Relaxed structures from a DFT study of the aqueous cleavage of the Si-Si bond of SiH2(OH)-SiH2SiH3 (a cluster model of silicon) by HF; 3 further explicit waters

They can include metastable forms and fragments. Learned potentials proposed many of the starting structures.

The reactants' complex (1 F, 15 H, 4 O and 3 Si atoms, singlet), relaxed in B3LYP-D4 in a continuum of water:
23
pbc="F F F"
O -0.788 -1.614 -0.628
Si -1.209 -2.114 0.904
Si 0.09 -0.991 2.511
Si 0.267 1.271 1.908
F 2.116 1.079 -2.3
O 1.809 -1.374 -1.154
O -1.881 0.731 -1.518
O 0.122 2.386 -2.037
H 0.188 -1.54 -0.837
H -2.643 -1.766 1.063
H -1.072 -3.592 1.028
H -0.544 -1.12 3.853
H 1.454 -1.585 2.588
H 0.891 2.076 2.993
H -1.078 1.835 1.62
H 1.104 1.401 0.688
H -2.414 0.544 -2.306
H 2.326 -1.393 -0.333
H -0.648 1.772 -1.836
H 1.963 -0.481 -1.534
H -1.514 -0.143 -1.237
H 0.202 2.97 -1.265
H 1.261 1.648 -2.172

The products' complex (1 F, 15 H, 4 O and 3 Si atoms, singlet), relaxed in B3LYP-D4 in a continuum of water:
23
pbc="F F F"
O 1.27 1.244 0.023
Si 2.421 0.907 -1.071
Si -0.624 -1.701 -2.16
Si -0.691 -2.103 0.152
F 2.436 -0.689 -1.388
O 0.769 0.688 2.691
O -1.85 1.433 2.238
O -1.206 1.955 -0.361
H 0.319 1.491 -0.221
H 3.737 1.2 -0.477
H 2.173 1.572 -2.365
H 0.397 -2.556 -2.819
H -1.952 -2.025 -2.748
H 0.633 -1.894 0.79
H -1.683 -1.211 0.804
H -1.107 -3.511 0.39
H -0.327 -0.276 -2.458
H -2.419 0.651 2.306
H 0.858 -0.266 2.838
H -0.948 1.114 2.487
H -1.716 1.39 -0.962
H -1.554 1.759 0.548
H 1.065 0.827 1.763

An intermediate (1 F, 15 H, 4 O and 3 Si atoms, singlet), relaxed in B3LYP-D4 in a continuum of water:
23
pbc="F F F"
O 0.57 -1.394 1.013
Si -0.083 -2.226 -0.87
Si -1.069 -0.158 -1.405
Si 0.372 1.061 -2.801
F -0.51 -2.999 -2.333
O 2.216 0.743 0.919
O 0.205 2.15 2.143
O -1.325 -0.164 2.592
H -0.143 -1.037 1.596
H -0.788 -3.16 0.036
H 1.379 -2.377 -1.031
H -2.337 -0.387 -2.157
H -1.396 0.669 -0.213
H 1.66 1.338 -2.106
H 0.677 0.281 -4.031
H -0.216 2.365 -3.212
H 1.54 1.356 1.305
H 2.359 1.059 0.014
H 1.231 -0.653 0.935
H -0.405 1.398 2.314
H -0.286 2.74 1.552
H -1.429 -0.441 3.516
H -2.223 -0.162 2.224

An intermediate (1 F, 15 H, 4 O and 3 Si atoms, singlet), relaxed in B3LYP-D4 in a continuum of water:
23
pbc="F F F"
O 1.356 -1.574 -0.069
Si 2.136 -0.401 0.945
Si 1.408 1.843 0.927
Si -0.263 2.082 -0.71
F 0.821 -0.79 2.14
O -1.803 -0.749 1.822
O -1.122 -2.005 -0.306
O -1.933 -0.991 -2.558
H 1.804 -1.67 -0.923
H 3.193 -0.139 -0.154
H 3.122 -0.862 1.968
H 2.518 2.768 0.549
H 0.826 2.367 2.2
H -0.544 3.505 -1.048
H -1.54 1.474 -0.247
H 0.122 1.393 -1.973
H -1.526 -1.497 0.488
H -2.119 0.15 1.64
H -0.846 -0.649 2.055
H -0.096 -1.842 -0.23
H -1.449 -1.58 -1.17
H -1.298 -0.329 -2.881
H -2.768 -0.504 -2.465

An intermediate (1 F, 15 H, 4 O and 3 Si atoms, singlet), relaxed in B3LYP-D4 in a continuum of water:
23
pbc="F F F"
O 0.319 -2.01 -0.36
Si -1.282 -2.178 -0.074
Si 1.306 0.31 1.803
Si -0.592 1.561 2.427
F -2.092 -0.98 -0.837
O -1.235 1.678 -1.54
O 1.387 -1.089 -2.756
O 1.248 1.057 -1.362
H 0.795 -1.292 0.152
H -1.612 -2.029 1.353
H -1.73 -3.433 -0.696
H 2.411 1.146 2.409
H 1.227 -0.806 2.823
H -0.676 2.839 1.652
H -1.849 0.823 2.092
H -0.75 1.968 3.861
H -1.485 2.35 -0.884
H 2.284 -1.405 -2.95
H -1.696 0.865 -1.263
H 1.366 0.237 -1.975
H 1.054 -1.663 -2.031
H 1.339 0.7 -0.397
H 0.263 1.349 -1.446
